Relaxed structures: Pm-3m YPt3(100) on P4/mmm Sr2Nb5O9(001)

1 cell of YPt3(100) on 1 of Sr2Nb5O9(001), with [001] along [100]; the film is strained by +1.3% and +1.3% in the plane and −1.2% along its normal. The learned potential PET-MAD placed the film on the substrate, for up to three pairs of terminations. DFT then relaxed up to 6 Å on each side of the interface, with the rest of the substrate held and the rest of the film rigid, and the same atoms of each slab alone.

The interface (5 Nb, 9 O, 9 Pt, 2 Sr and 3 Y atoms), relaxed in r2SCAN+rVV10:
28
Lattice="4.14 0 0 0 4.14 0 0 0 35.84" pbc="T T F"
O 2.045 2.054 6.723
Sr 0.017 0.004 7.06
Nb 2.071 2.069 8.673
O 4.137 2.071 8.67
O 2.075 4.136 8.67
O 2.061 2.063 10.627
Sr 0.005 0.003 10.855
O 4.138 2.07 12.567
O 2.07 4.139 12.567
Nb 2.068 2.069 12.73
Nb 2.069 0 14.714
Nb 4.139 2.07 14.714
O 4.139 4.139 14.735
O 2.068 0 16.831
Nb 2.069 2.071 16.84
O 4.139 2.068 16.831
Y 0.002 0.005 18.705
Pt 2.072 2.074 19.406
Pt 2.072 0.004 21.065
Pt 0.002 2.074 21.065
Y 0.002 0.005 23.101
Pt 2.072 2.074 23.096
Pt 2.073 0.003 25.097
Pt 0.002 2.076 25.097
Y 0.004 0.006 27.125
Pt 2.072 2.075 27.103
Pt 2.073 0.004 29.041
Pt 0.001 2.077 29.041

The strained slab of Pm-3m YPt3(100) alone (9 Pt and 3 Y atoms), relaxed in r2SCAN+rVV10:
12
Lattice="4.14 0 0 0 4.14 0 0 0 24" pbc="T T F"
Y 0.004 0.007 7.018
Pt 2.074 2.078 7.25
Pt 2.074 0.007 9.091
Pt 0.004 2.078 9.091
Y 0.004 0.008 11.117
Pt 2.074 2.077 11.097
Pt 2.074 0.005 13.116
Pt 0.003 2.079 13.116
Y 0.006 0.009 15.144
Pt 2.073 2.078 15.122
Pt 2.075 0.006 17.06
Pt 0.002 2.08 17.06

The interface (5 Nb, 9 O, 9 Pt, 2 Sr and 3 Y atoms), relaxed in r2SCAN+rVV10:
28
Lattice="4.14 0 0 0 4.14 0 0 0 35.84" pbc="T T F"
O 2.065 0.003 6.621
O 0.001 2.073 6.623
Nb 2.075 2.077 6.742
Nb 0.001 2.069 8.681
Nb 2.073 4.134 8.681
O 0.001 4.139 8.805
Nb 2.072 2.071 10.721
O 2.07 0 10.871
O 0 2.07 10.871
Sr 0.002 0 12.637
O 2.071 2.074 12.794
O 2.071 0.003 14.722
O 0.001 2.073 14.722
Nb 2.071 2.073 14.738
Sr 0.002 0.004 16.451
O 2.068 2.074 16.705
Y 2.068 2.075 18.991
Pt 4.138 0.005 19.423
Pt 2.067 0.005 21.207
Pt 4.137 2.075 21.207
Pt 4.136 0.005 23.221
Y 2.066 2.076 23.227
Pt 2.065 0.007 25.233
Pt 4.136 2.074 25.233
Pt 4.135 0.006 27.24
Y 2.068 2.077 27.261
Pt 2.064 0.008 29.177
Pt 4.137 2.075 29.177

The interface (5 Nb, 9 O, 9 Pt, 2 Sr and 3 Y atoms), relaxed in r2SCAN+rVV10:
28
Lattice="4.14 0 0 0 4.14 0 0 0 35.84" pbc="T T F"
O 2.045 2.054 6.532
Sr 0.017 0.004 6.868
Nb 2.071 2.069 8.481
O 4.137 2.071 8.479
O 2.075 4.136 8.478
O 2.061 2.063 10.435
Sr 0.005 0.003 10.663
O 0 2.07 12.355
O 2.072 4.139 12.355
Nb 2.069 2.069 12.575
Nb 2.072 0 14.532
Nb 0.002 2.07 14.531
O 0.002 0 14.554
O 2.073 0 16.527
O 0.003 2.07 16.527
Nb 2.083 2.074 17.092
Pt 2.107 0.011 19.045
Pt 0.034 2.082 19.045
Y 0.036 0.012 21.039
Pt 2.106 2.082 21.078
Pt 2.106 0.012 23.076
Pt 0.036 2.082 23.076
Y 0.036 0.012 25.082
Pt 2.107 2.083 25.062
Pt 2.105 0.014 27.119
Pt 0.037 2.083 27.118
Pt 2.106 2.082 28.967
Y 0.035 0.013 29.256

The strained slab of Pm-3m YPt3(100) alone (9 Pt and 3 Y atoms), relaxed in r2SCAN+rVV10:
12
Lattice="4.14 0 0 0 4.14 0 0 0 24" pbc="T T F"
Pt 2.134 0.026 6.97
Pt 0.064 2.096 6.97
Y 0.064 0.026 8.836
Pt 2.134 2.096 8.886
Pt 2.135 0.026 10.871
Pt 0.065 2.096 10.871
Y 0.064 0.025 12.886
Pt 2.135 2.097 12.866
Pt 2.134 0.027 14.924
Pt 0.066 2.097 14.922
Pt 2.134 2.096 16.771
Y 0.063 0.026 17.061
